Relaxed structures: Pnma SrHfO3(001) on Fm-3m RbBr(110)

2 cells of SrHfO3(001) on 3 of RbBr(110), with [010] along [1-1-2]; the film is strained by +3.1% and +2.8% in the plane and −2.2% along its normal. The learned potential PET-MAD placed the film on the substrate, for up to three pairs of terminations. DFT then relaxed up to 6 Å on each side of the interface, with the rest of the substrate held and the rest of the film rigid, and the same atoms of each slab alone.

The interface (24 Br, 28 Hf, 84 O, 24 Rb and 28 Sr atoms), relaxed in r2SCAN+rVV10:
188
Lattice="4.8483 6.8565 0 -9.6966 6.8565 0 0 0 51.2" pbc="T T F"
Rb -2.432 3.425 6.572
Rb 2.417 3.425 6.572
Br -7.259 6.854 6.558
Br -2.41 6.854 6.558
Br 2.438 6.854 6.558
Rb -2.432 10.281 6.572
Br -4.853 3.432 8.88
Br -0.005 3.432 8.88
Rb -9.69 6.859 8.887
Rb -4.842 6.859 8.887
Rb 0.007 6.859 8.887
Br -4.853 10.288 8.88
Rb -2.424 3.428 11.35
Rb 2.424 3.428 11.35
Br -7.272 6.856 11.35
Br -2.424 6.856 11.35
Br 2.424 6.856 11.35
Rb -2.424 10.285 11.35
Rb 0 0 13.774
Br -4.848 3.428 13.774
Br 0 3.428 13.774
Rb -4.848 6.856 13.774
Rb 0 6.856 13.774
Br -4.848 10.285 13.774
Rb -2.424 3.428 16.198
Rb 2.424 3.428 16.198
Br -7.272 6.856 16.198
Br -2.424 6.856 16.198
Br 2.424 6.856 16.198
Rb -2.424 10.285 16.198
Rb 0 0 18.622
Br -4.848 3.428 18.622
Br 0 3.428 18.622
Rb -4.848 6.856 18.622
Rb 0 6.856 18.622
Br -4.848 10.285 18.622
Br -2.493 6.796 20.923
Br -7.274 6.91 20.946
Br 2.48 6.938 20.912
Rb 2.36 3.518 21.035
Rb -2.382 10.25 20.991
Rb -2.323 3.451 21.264
Rb -0.078 7.256 23.249
Rb -4.678 13.073 23.384
Rb -5.42 7.408 23.779
Br 1.72 4.65 24.149
Br -2.647 9.295 24.151
Br -3.477 3.302 24.555
O -0.608 1.02 25.27
O -7.565 6.474 25.275
O -5.691 9.813 25.628
O -0.831 6.605 25.688
Sr -8.03 8.908 26.252
Hf -1.657 1.961 26.581
O -0.605 3.777 26.591
O -5.069 7.055 26.609
Sr -5.639 12.315 26.597
Hf 0.455 5.56 26.697
Sr -0.703 8.905 26.721
Hf -6.71 5.623 26.782
Sr -2.906 5.576 26.791
Hf -4.345 9.047 26.772
O 1.848 7.177 26.89
O -3.107 10.789 27.023
O -5.148 4.474 27.645
O 2.011 4.33 27.702
O -2.715 7.909 27.748
O -0.338 1.337 27.948
O -2.796 2.959 28.192
O -7.507 6.568 28.295
O -0.467 6.025 28.401
O -5.288 9.448 28.448
O -5.348 12.334 29.121
O -0.497 8.872 29.237
Sr -0.528 3.642 29.359
Hf -4.248 3.777 29.4
Hf -6.712 10.673 29.443
Sr -5.291 7.155 29.476
Hf -9.102 7.255 29.493
Hf -1.802 7.27 29.485
Sr 1.688 7.359 29.48
O -3.132 5.601 29.632
Sr -3.237 10.784 29.561
O -7.981 9.044 29.825
O -5.777 4.631 30.616
O 1.816 5.032 30.643
O -0.928 1.128 30.691
O -3.072 8.411 30.656
O -3.359 2.857 31.084
O -8.207 6.285 31.084
O -0.619 6.746 31.09
O -5.467 10.174 31.09
O -0.697 3.889 31.946
O -5.545 7.318 31.946
Sr -0.76 9.075 32.233
Sr -5.609 12.503 32.233
Hf -1.819 2.111 32.284
Sr -2.876 5.431 32.337
Hf -6.667 5.539 32.284
Hf 0.606 5.539 32.284
Sr -7.725 8.859 32.337
Hf -4.242 8.967 32.284
O 1.902 7.191 32.621
O -2.946 10.619 32.621
O -0.28 1.365 33.487
O 1.828 4.332 33.48
O -5.128 4.793 33.487
O -3.02 7.76 33.48
O -2.705 3.078 33.899
O -0.595 6.049 33.905
O -7.553 6.506 33.899
O -5.443 9.477 33.905
O -0.524 8.906 34.765
O -5.372 12.335 34.765
Sr -0.455 3.717 35.051
Hf -4.243 3.825 35.103
Sr -5.303 7.146 35.051
Hf -9.091 7.253 35.103
Hf -1.819 7.253 35.103
Hf -6.667 10.681 35.103
Sr 1.663 7.363 35.154
Sr -3.185 10.791 35.154
O -3.116 5.6 35.44
O -7.965 9.028 35.44
O -0.933 1.145 36.304
O -5.781 4.573 36.304
O 1.806 5.031 36.297
O -3.043 8.459 36.297
O -3.359 2.857 36.72
O -8.207 6.285 36.72
O -0.619 6.746 36.726
O -5.467 10.174 36.726
O -0.697 3.889 37.582
O -5.545 7.318 37.582
Hf -1.819 2.111 37.92
Hf -6.667 5.539 37.92
Hf 0.606 5.539 37.92
Hf -4.242 8.967 37.92
Sr -0.76 9.075 37.869
Sr -5.609 12.503 37.869
Sr -2.876 5.431 37.973
Sr -7.725 8.859 37.973
O 1.902 7.191 38.257
O -2.946 10.619 38.257
O -0.28 1.365 39.123
O 1.828 4.332 39.116
O -5.128 4.793 39.123
O -3.02 7.76 39.116
O -2.705 3.078 39.535
O -0.595 6.049 39.541
O -7.553 6.506 39.535
O -5.443 9.477 39.541
O -0.628 8.963 40.422
O -5.477 12.391 40.422
Sr -0.489 3.732 40.727
Hf -4.26 3.841 40.749
Sr -5.337 7.16 40.727
Hf -9.108 7.269 40.749
Hf -1.79 7.224 40.761
Sr 1.745 7.323 40.772
Hf -6.638 10.652 40.761
Sr -3.104 10.752 40.772
O -3.068 5.562 41.06
O -7.917 8.99 41.06
O 1.612 4.993 41.769
O -3.237 8.421 41.769
O -3.222 2.605 42.045
O -8.07 6.033 42.045
O -0.641 1.109 42.252
O -5.489 4.537 42.252
O -0.728 6.754 42.484
O -5.576 10.182 42.484
O -0.735 3.905 43.389
O -5.584 7.333 43.389
Hf 0.799 5.428 43.487
Hf -4.05 8.856 43.487
Hf -2.117 2.244 43.579
Sr -2.937 5.525 43.628
Hf -6.965 5.672 43.579
Sr -7.785 8.953 43.628
Sr -0.666 9.06 43.667
Sr -5.515 12.489 43.667
O 1.911 7.186 43.771
O -2.937 10.615 43.771
O 2.06 4.372 44.487
O -2.788 7.801 44.487
O -3.382 3.252 44.634
O -8.23 6.68 44.634

The strained slab of Pnma SrHfO3(001) alone (28 Hf, 84 O and 28 Sr atoms), relaxed in r2SCAN+rVV10:
140
Lattice="4.8483 6.8565 0 -9.6966 6.8565 0 0 0 32" pbc="T T F"
O -0.249 1.031 6.502
O -5.097 4.459 6.502
O -0.817 6.697 6.574
O -5.665 10.126 6.574
O -0.702 3.904 7.386
Sr -2.94 5.461 7.407
O -5.551 7.332 7.386
Sr -7.787 8.889 7.407
Hf -1.549 2.003 7.536
Hf -6.397 5.431 7.536
Sr -0.641 9.004 7.466
Sr -5.489 12.433 7.466
Hf 0.447 5.667 7.583
Hf -4.401 9.095 7.583
O 1.949 7.18 7.673
O -2.899 10.608 7.673
O 1.956 4.328 8.578
O -2.892 7.756 8.578
O -3.132 3.12 8.726
O -7.98 6.548 8.726
O -0.596 1.601 9.153
O -5.444 5.03 9.153
O -0.356 6.126 9.294
O -5.204 9.554 9.294
O -0.608 8.968 10.035
O -5.456 12.396 10.035
Hf -4.231 3.815 10.336
Sr -0.445 3.814 10.308
Hf -9.079 7.243 10.336
Sr -5.293 7.243 10.308
Hf -1.815 7.285 10.306
Sr 1.781 7.335 10.348
Hf -6.664 10.714 10.305
Sr -3.067 10.763 10.348
O -2.997 5.526 10.592
O -7.846 8.954 10.591
O 1.759 4.979 11.482
O -3.089 8.407 11.482
O -0.884 1.064 11.656
O -5.733 4.492 11.656
O -3.343 2.861 11.946
O -8.191 6.289 11.946
O -0.603 6.75 11.951
O -5.451 10.178 11.951
O -0.681 3.893 12.808
O -5.529 7.322 12.808
Hf -1.803 2.115 13.146
Hf -6.651 5.543 13.146
Hf 0.622 5.543 13.146
Hf -4.226 8.971 13.146
Sr -0.745 9.079 13.095
Sr -5.593 12.507 13.095
Sr -2.86 5.435 13.199
Sr -7.709 8.863 13.199
O 1.918 7.195 13.483
O -2.93 10.623 13.483
O -0.264 1.369 14.349
O 1.844 4.336 14.342
O -5.112 4.797 14.349
O -3.004 7.764 14.342
O -2.689 3.082 14.761
O -0.579 6.053 14.767
O -7.537 6.51 14.761
O -5.427 9.481 14.767
O -0.508 8.91 15.627
O -5.356 12.338 15.627
Sr -0.439 3.722 15.912
Sr -5.287 7.15 15.912
Hf -4.227 3.829 15.965
Hf -9.075 7.257 15.965
Hf -1.803 7.257 15.965
Sr 1.679 7.367 16.016
Hf -6.651 10.685 15.965
Sr -3.169 10.795 16.016
O -3.1 5.604 16.302
O -7.949 9.032 16.302
O -0.917 1.149 17.166
O -5.765 4.577 17.166
O 1.821 5.035 17.159
O -3.027 8.463 17.159
O -3.343 2.861 17.582
O -8.191 6.289 17.582
O -0.603 6.75 17.588
O -5.451 10.178 17.588
O -0.681 3.893 18.444
O -5.529 7.322 18.444
Sr -0.745 9.079 18.731
Sr -5.593 12.507 18.731
Hf -1.803 2.115 18.782
Sr -2.86 5.435 18.835
Hf -6.651 5.543 18.782
Hf 0.622 5.543 18.782
Sr -7.709 8.863 18.835
Hf -4.226 8.971 18.782
O 1.918 7.195 19.119
O -2.93 10.623 19.119
O -0.264 1.369 19.985
O 1.844 4.336 19.978
O -5.112 4.797 19.985
O -3.004 7.764 19.978
O -2.689 3.082 20.397
O -0.579 6.053 20.403
O -7.537 6.51 20.397
O -5.427 9.481 20.403
O -0.612 8.967 21.284
O -5.461 12.395 21.284
Sr -0.473 3.736 21.589
Hf -4.244 3.845 21.61
Sr -5.321 7.164 21.589
Hf -1.774 7.228 21.623
Hf -9.092 7.273 21.61
Sr 1.76 7.327 21.634
Hf -6.622 10.656 21.623
Sr -3.088 10.755 21.634
O -3.052 5.566 21.922
O -7.901 8.994 21.922
O 1.628 4.997 22.631
O -3.221 8.425 22.631
O -3.206 2.609 22.907
O -8.054 6.037 22.907
O -0.625 1.113 23.114
O -5.473 4.541 23.114
O -0.712 6.758 23.346
O -5.56 10.186 23.346
O -0.719 3.909 24.251
Hf 0.814 5.432 24.349
O -5.568 7.337 24.251
Hf -4.034 8.86 24.349
Hf -2.101 2.248 24.441
Hf -6.949 5.676 24.441
Sr -2.921 5.529 24.49
Sr -7.769 8.957 24.49
Sr -0.65 9.064 24.528
Sr -5.499 12.492 24.528
O 1.927 7.191 24.633
O -2.922 10.619 24.633
O 2.076 4.376 25.349
O -2.772 7.805 25.349
O -3.366 3.256 25.496
O -8.214 6.684 25.496

The interface (24 Br, 28 Hf, 84 O, 24 Rb and 28 Sr atoms), relaxed in r2SCAN+rVV10:
188
Lattice="4.8483 6.8565 0 -9.6966 6.8565 0 0 0 51.2" pbc="T T F"
Rb -2.432 3.425 6.7
Rb 2.417 3.425 6.7
Br -7.259 6.854 6.686
Br -2.41 6.854 6.686
Br 2.438 6.854 6.686
Rb -2.432 10.281 6.7
Br -4.853 3.432 9.008
Br -0.005 3.432 9.008
Rb -9.69 6.859 9.015
Rb -4.842 6.859 9.015
Rb 0.007 6.859 9.015
Br -4.853 10.288 9.008
Rb -2.424 3.428 11.478
Rb 2.424 3.428 11.478
Br -7.272 6.856 11.478
Br -2.424 6.856 11.478
Br 2.424 6.856 11.478
Rb -2.424 10.285 11.478
Rb 0 0 13.902
Br -4.848 3.428 13.902
Br 0 3.428 13.902
Rb -4.848 6.856 13.902
Rb 0 6.856 13.902
Br -4.848 10.285 13.902
Rb -2.424 3.428 16.326
Rb 2.424 3.428 16.326
Br -7.272 6.856 16.326
Br -2.424 6.856 16.326
Br 2.424 6.856 16.326
Rb -2.424 10.285 16.326
Rb 0 0 18.75
Br -4.848 3.428 18.75
Br 0 3.428 18.75
Rb -4.848 6.856 18.75
Rb 0 6.856 18.75
Br -4.848 10.285 18.75
Br 2.419 6.868 20.963
Rb -7.208 10.258 21.041
Rb -2.454 3.491 21.178
Br -7.342 6.774 21.171
Br -2.496 6.934 21.393
Rb -2.325 10.287 21.675
Br 0.114 3.321 23.186
Rb -0.277 0.198 23.392
Rb 0.365 6.582 23.48
Rb -5.263 7.138 23.746
Br -4.136 3.094 24.182
Br -5.737 10.672 24.157
O -6.255 5.176 25.618
O -1.344 1.412 25.737
O -3.692 8.407 25.73
O 1.11 5.23 25.782
Sr 0.914 2.736 26.312
O -6.577 7.945 26.452
Sr -1.483 9.522 26.596
Hf -2.629 2.496 26.703
O -1.653 4.403 26.674
Sr 3.346 5.933 26.706
Sr -3.951 5.987 26.741
Hf -5.044 9.384 26.724
Hf -7.461 6.041 26.842
Hf -0.253 5.965 26.933
O 0.725 7.853 26.967
O -3.98 11.257 27.007
O -9.015 7.261 27.747
O -4.192 3.758 27.793
O -1.92 7.049 27.759
O -6.762 10.436 27.777
O -6.448 5.652 28.45
O -4.4 8.641 28.45
O -1.769 2.083 28.452
O 0.459 5.262 28.576
O 3.215 6.115 29.226
O -1.696 9.608 29.188
Hf -0.326 0.914 29.461
Hf -5.174 4.31 29.501
Hf 2.111 4.333 29.503
Sr -1.74 4.372 29.501
Hf -2.738 7.789 29.491
Sr -6.575 7.958 29.506
Sr 1.072 7.674 29.605
Sr -3.827 11.082 29.587
O 0.947 2.579 29.813
O -3.84 5.979 29.755
O -3.95 3.165 30.709
O -8.787 6.602 30.688
O -1.227 7.046 30.708
O -6.082 10.413 30.698
O -1.534 1.43 31.136
O -6.382 4.858 31.136
O 1.219 5.31 31.142
O -3.629 8.738 31.142
O -1.447 4.284 31.998
O -6.296 7.712 31.998
Hf -2.751 2.633 32.336
Sr 3.462 5.953 32.285
Hf -7.599 6.062 32.336
Hf -0.327 6.062 32.336
Sr -1.386 9.381 32.285
Hf -5.175 9.491 32.336
Sr 0.733 2.743 32.389
Sr -4.116 6.171 32.389
O 0.799 7.835 32.673
O -4.05 11.263 32.673
O -3.967 3.836 33.539
O -1.872 6.813 33.532
O -8.815 7.264 33.539
O -6.72 10.241 33.532
O -1.543 2.12 33.951
O 0.554 5.1 33.957
O -6.392 5.549 33.951
O -4.294 8.528 33.957
O 3.225 6.12 34.817
O -1.624 9.548 34.817
Sr -1.69 4.455 35.102
Sr -6.539 7.883 35.102
Hf -0.327 0.919 35.155
Hf -5.175 4.348 35.155
Hf 2.098 4.348 35.155
Sr 1.04 7.667 35.206
Hf -2.751 7.776 35.155
Sr -3.808 11.095 35.206
O 0.972 2.573 35.492
O -3.877 6.002 35.492
O -1.205 7.024 36.349
O -6.054 10.452 36.349
O -3.957 3.147 36.356
O -8.805 6.575 36.356
O -1.534 1.43 36.772
O -6.382 4.858 36.772
O 1.219 5.31 36.778
O -3.629 8.738 36.778
O -1.447 4.284 37.634
O -6.296 7.712 37.634
Sr 3.462 5.953 37.921
Sr -1.386 9.381 37.921
Hf -2.751 2.633 37.972
Sr 0.733 2.743 38.025
Hf -7.599 6.062 37.972
Hf -0.327 6.062 37.972
Sr -4.116 6.171 38.025
Hf -5.175 9.491 37.972
O 0.799 7.835 38.309
O -4.05 11.263 38.309
O -3.967 3.836 39.175
O -1.872 6.813 39.168
O -8.815 7.264 39.175
O -6.72 10.241 39.168
O -1.543 2.12 39.587
O 0.554 5.1 39.593
O -6.392 5.549 39.587
O -4.294 8.528 39.593
O 3.209 6.133 40.511
O -1.64 9.561 40.511
Sr -1.71 4.468 40.718
Sr -6.558 7.896 40.718
Hf -0.35 0.953 40.822
Hf -5.198 4.381 40.822
Hf 2.057 4.358 40.822
Sr 1.059 7.654 40.813
Hf -2.791 7.787 40.822
Sr -3.789 11.083 40.813
O 1.001 2.552 41.117
O -3.847 5.98 41.117
O -3.789 3.122 41.804
O -8.637 6.55 41.804
O -1.133 6.875 41.801
O -5.982 10.303 41.801
O -1.368 1.478 42.512
O -6.216 4.906 42.512
O 1.226 5.142 42.514
O -3.622 8.57 42.514
Hf -2.947 2.738 43.517
O -1.409 4.258 43.466
Hf -7.795 6.167 43.517
Hf -0.49 6.212 43.516
O -6.258 7.686 43.466
Hf -5.338 9.64 43.516
Sr 0.794 2.703 43.675
Sr -4.054 6.131 43.675
Sr 3.273 6.091 43.781
O 1.006 7.691 43.758
Sr -1.575 9.519 43.781
O -3.842 11.119 43.758
O -4.247 3.755 44.505
O -1.879 7.102 44.504
O -9.096 7.183 44.505
O -6.727 10.53 44.504

The strained slab of Pnma SrHfO3(001) alone (28 Hf, 84 O and 28 Sr atoms), relaxed in r2SCAN+rVV10:
140
Lattice="4.8483 6.8565 0 -9.6966 6.8565 0 0 0 32" pbc="T T F"
O -1.298 1.554 6.644
O -6.147 4.982 6.644
O 1.178 5.056 6.645
O -3.67 8.484 6.645
Sr 0.902 2.625 7.357
O -1.693 4.46 7.408
Sr -3.947 6.054 7.357
O -6.541 7.887 7.409
Sr 3.37 6.023 7.48
Sr -1.478 9.45 7.48
Hf -2.59 2.557 7.65
Hf -0.198 5.94 7.652
Hf -7.438 5.985 7.651
O 0.744 7.879 7.707
Hf -5.046 9.368 7.652
O -4.104 11.307 7.707
O -4.169 3.805 8.628
O -1.902 7.011 8.628
O -9.017 7.233 8.628
O -6.75 10.439 8.629
O -1.743 2.165 9.353
O 0.455 5.272 9.355
O -6.591 5.593 9.353
O -4.393 8.701 9.355
O 3.173 6.16 10.033
O -1.675 9.588 10.034
Hf -0.329 0.908 10.333
Hf -5.177 4.336 10.333
Hf 2.111 4.357 10.333
Sr -1.74 4.493 10.348
Hf -2.738 7.784 10.333
Sr -6.589 7.922 10.348
Sr 1.035 7.674 10.442
Sr -3.814 11.102 10.442
O 0.959 2.583 10.63
O -3.888 6.012 10.63
O -1.239 7.027 11.547
O -6.087 10.455 11.548
O -3.966 3.177 11.551
O -8.815 6.605 11.551
O -1.543 1.439 11.983
O -6.392 4.867 11.983
O 1.21 5.319 11.989
O -3.639 8.747 11.989
O -1.457 4.293 12.845
O -6.305 7.721 12.845
Sr 3.452 5.961 13.133
Sr -1.396 9.389 13.133
Hf -2.76 2.642 13.184
Sr 0.723 2.752 13.236
Hf -7.609 6.07 13.184
Hf -0.336 6.071 13.184
Sr -4.126 6.18 13.236
Hf -5.185 9.499 13.184
O 0.789 7.844 13.52
O -4.059 11.272 13.52
O -3.977 3.845 14.386
O -1.882 6.821 14.379
O -8.825 7.273 14.386
O -6.73 10.249 14.379
O -1.553 2.129 14.799
O 0.544 5.109 14.804
O -6.401 5.557 14.799
O -4.304 8.537 14.804
O 3.215 6.128 15.665
O -1.633 9.556 15.665
Sr -1.7 4.464 15.95
Sr -6.548 7.892 15.95
Hf -0.336 0.928 16.002
Hf -5.185 4.356 16.002
Hf 2.088 4.356 16.002
Hf -2.76 7.785 16.002
Sr 1.031 7.676 16.053
Sr -3.818 11.104 16.053
O 0.962 2.582 16.34
O -3.886 6.01 16.34
O -3.967 3.156 17.203
O -8.815 6.584 17.203
O -1.215 7.033 17.197
O -6.063 10.461 17.197
O -1.543 1.439 17.619
O -6.392 4.867 17.619
O 1.21 5.319 17.625
O -3.639 8.747 17.625
O -1.457 4.293 18.481
O -6.305 7.721 18.481
Hf -2.76 2.642 18.82
Sr 3.452 5.961 18.769
Hf -7.609 6.07 18.82
Hf -0.336 6.071 18.82
Sr -1.396 9.389 18.769
Hf -5.185 9.499 18.82
Sr 0.723 2.752 18.872
Sr -4.126 6.18 18.872
O 0.789 7.844 19.156
O -4.059 11.272 19.156
O -3.977 3.845 20.023
O -1.882 6.821 20.015
O -8.825 7.273 20.023
O -6.73 10.249 20.015
O -1.553 2.129 20.435
O 0.544 5.109 20.44
O -6.401 5.557 20.435
O -4.304 8.537 20.44
O 3.199 6.142 21.358
O -1.65 9.57 21.358
Sr -1.719 4.477 21.565
Sr -6.568 7.905 21.565
Hf -0.359 0.961 21.669
Hf -5.208 4.389 21.669
Hf 2.048 4.367 21.669
Sr 1.049 7.663 21.661
Hf -2.801 7.795 21.669
Sr -3.799 11.091 21.661
O 0.991 2.561 21.965
O -3.857 5.989 21.965
O -1.143 6.883 22.648
O -5.991 10.312 22.648
O -3.799 3.13 22.651
O -8.647 6.559 22.651
O -1.378 1.487 23.359
O -6.226 4.915 23.359
O 1.216 5.151 23.362
O -3.632 8.579 23.362
O -1.419 4.266 24.314
O -6.268 7.695 24.314
Hf -2.957 2.747 24.364
Hf -7.805 6.175 24.364
Hf -0.5 6.22 24.363
Hf -5.348 9.649 24.363
Sr 0.784 2.711 24.523
Sr -4.064 6.139 24.523
Sr 3.264 6.099 24.628
O 0.996 7.7 24.605
Sr -1.585 9.528 24.628
O -3.852 11.128 24.605
O -4.257 3.764 25.352
O -1.889 7.111 25.352
O -9.105 7.192 25.352
O -6.737 10.539 25.352
